Relaxed structures: In0.1875Al0.8125As/Al0.6875Ga0.3125As0.4375P0.5625 on AlAs0.625P0.375(001)

Each layer is strained to the substrate's lattice, and an alloy is one quasirandom cell.

Bulk In0.1875Al0.8125As, strained in its (001) plane (In0.1875Al0.8125As), relaxed in r2SCAN+rVV10:
{"group": "Pmm2", "cell": {"a": 7.905, "b": 7.905, "c": 11.77}, "sites": [["Al", "1b", 0, 0.5, 0.062], ["Al", "1c", 0.5, 0, 0.0626], ["Al", "1c", 0.5, 0, 0.563], ["Al", "1d", 0.5, 0.5, 0.0624], ["Al", "1d", 0.5, 0.5, 0.5627], ["Al", "4i", 0.2553, 0.2515, 0.8146], ["Al", "4i", 0.2565, 0.2525, 0.3104], ["As", "2e", 0.262, 0, 0.6946], ["As", "2e", 0.2641, 0, 0.1929], ["As", "2f", 0.2516, 0.5, 0.1851], ["As", "2f", 0.2634, 0.5, 0.6931], ["As", "2g", 0, 0.2502, 0.4223], ["As", "2g", 0, 0.2619, 0.9305], ["As", "2h", 0.5, 0.2498, 0.9412], ["As", "2h", 0.5, 0.2514, 0.4398], ["In", "1a", 0, 0, 0.0628], ["In", "1a", 0, 0, 0.5626], ["In", "1b", 0, 0.5, 0.5628]]}

Bulk Al0.6875Ga0.3125As0.4375P0.5625, strained in its (001) plane (11 Al, 7 As, 5 Ga and 9 P atoms), relaxed in r2SCAN+rVV10:
32
Lattice="7.9055 0 0 0 7.9055 0 0 0 10.9961" pbc="T T T"
Al 3.901 3.957 0.638
Al 3.908 7.901 0.63
Al 0.054 4.003 0.682
Al 0.047 7.855 0.673
P 1.992 3.967 2.04
As 5.917 3.967 2.033
P 1.992 7.891 2.041
As 5.916 7.892 2.035
Al 1.98 1.984 3.359
Al 5.926 1.978 3.442
Al 2.027 5.921 3.4
Ga 5.88 5.928 3.484
As 0.023 1.985 4.824
As 3.928 1.982 4.827
As 0.022 5.921 4.82
P 3.928 5.921 4.823
Ga 3.943 4.003 6.223
Ga 0.046 7.902 6.235
Al 3.906 7.854 6.189
Ga 0.006 3.958 6.269
P 1.99 3.967 7.584
P 5.913 3.968 7.585
P 1.992 7.889 7.584
As 5.913 7.891 7.587
Al 2.022 1.977 8.892
Al 5.881 2.02 8.942
Ga 1.979 5.925 8.931
Al 5.929 5.888 8.985
As 0.018 1.984 10.296
P 3.931 1.983 10.297
P 0.022 5.922 10.294
P 3.933 5.923 10.296

A superlattice of the two layers (38 Al, 36 As, 6 Ga, 4 In and 12 P atoms), relaxed in r2SCAN:
96
Lattice="7.9055 0 0 0 7.9055 0 0 0 34.1534" pbc="T T T"
Al 3.942 3.992 0.723
Al 3.944 7.864 0.723
In 0.009 0 0.815
Al 0.009 3.956 0.8
As 2.01 3.962 2.215
As 5.895 3.96 2.195
As 2.115 7.899 2.305
As 5.793 7.899 2.286
Al 2.043 1.996 3.676
Al 5.862 1.996 3.663
Al 2.033 5.911 3.691
Al 5.871 5.91 3.677
As 7.902 1.979 4.972
As 7.902 5.928 4.992
As 3.956 1.988 5.206
As 3.956 5.919 5.209
In 7.904 0.006 6.639
In 7.904 3.948 6.643
Al 3.954 3.952 6.648
Al 3.954 0.001 6.651
As 2.073 0.001 8.198
As 5.832 0.001 8.197
As 2.085 3.952 8.18
As 5.82 3.952 8.18
Al 2.026 1.988 9.612
Al 5.88 1.988 9.608
Al 2.026 5.918 9.61
Al 5.88 5.918 9.607
As 7.903 2.072 10.953
As 7.903 5.833 10.953
As 3.956 1.974 11.114
As 3.956 5.932 11.115
In 7.899 0 12.501
Al 3.958 3.951 12.546
Al 7.9 3.953 12.493
Al 3.957 0.002 12.551
As 1.961 3.951 13.952
As 5.944 3.951 13.974
As 2.06 0.002 14.05
As 5.844 0.002 14.071
Al 1.979 1.999 15.427
Al 1.984 5.907 15.418
Al 5.92 5.908 15.449
Al 5.925 1.997 15.456
As 0.013 1.979 16.875
As 3.938 1.996 16.877
As 0.015 5.927 16.854
As 3.937 5.909 16.874
Al 0.043 3.965 18.301
Al 3.911 3.954 18.318
Al 0.046 7.894 18.301
Al 3.906 7.904 18.286
P 1.975 3.961 19.68
As 5.931 3.958 19.69
P 1.983 7.898 19.684
As 5.922 7.9 19.678
Al 1.977 1.985 21.009
Al 2.015 5.92 21.037
Al 5.927 1.975 21.098
Ga 5.889 5.931 21.126
As 0.024 1.985 22.475
As 3.926 1.982 22.474
As 0.024 5.922 22.47
P 3.926 5.921 22.454
Al 3.906 7.851 23.83
Ga 0.006 3.959 23.918
Ga 3.943 4.007 23.866
Ga 0.049 7.902 23.882
P 1.991 3.967 25.231
P 5.913 3.969 25.233
P 1.994 7.889 25.226
As 5.914 7.89 25.229
Al 2.021 1.974 26.536
Al 5.883 2.017 26.586
Ga 1.979 5.928 26.575
Al 5.931 5.89 26.631
As 0.019 1.983 27.944
P 3.931 1.975 27.935
P 0.024 5.922 27.942
P 3.933 5.929 27.934
Al 0.059 4.003 29.328
Al 3.898 3.957 29.254
Al 0.049 7.854 29.319
Al 3.91 7.9 29.275
As 5.901 3.964 30.648
P 2.01 3.969 30.675
P 1.994 7.89 30.687
As 5.918 7.89 30.682
Al 1.992 1.986 31.997
Al 2.039 5.92 32.045
Al 5.916 1.989 32.07
Ga 5.865 5.911 32.115
As 0.02 2.073 33.423
As 0.019 5.838 33.425
As 3.934 1.974 33.484
P 3.931 5.928 33.495
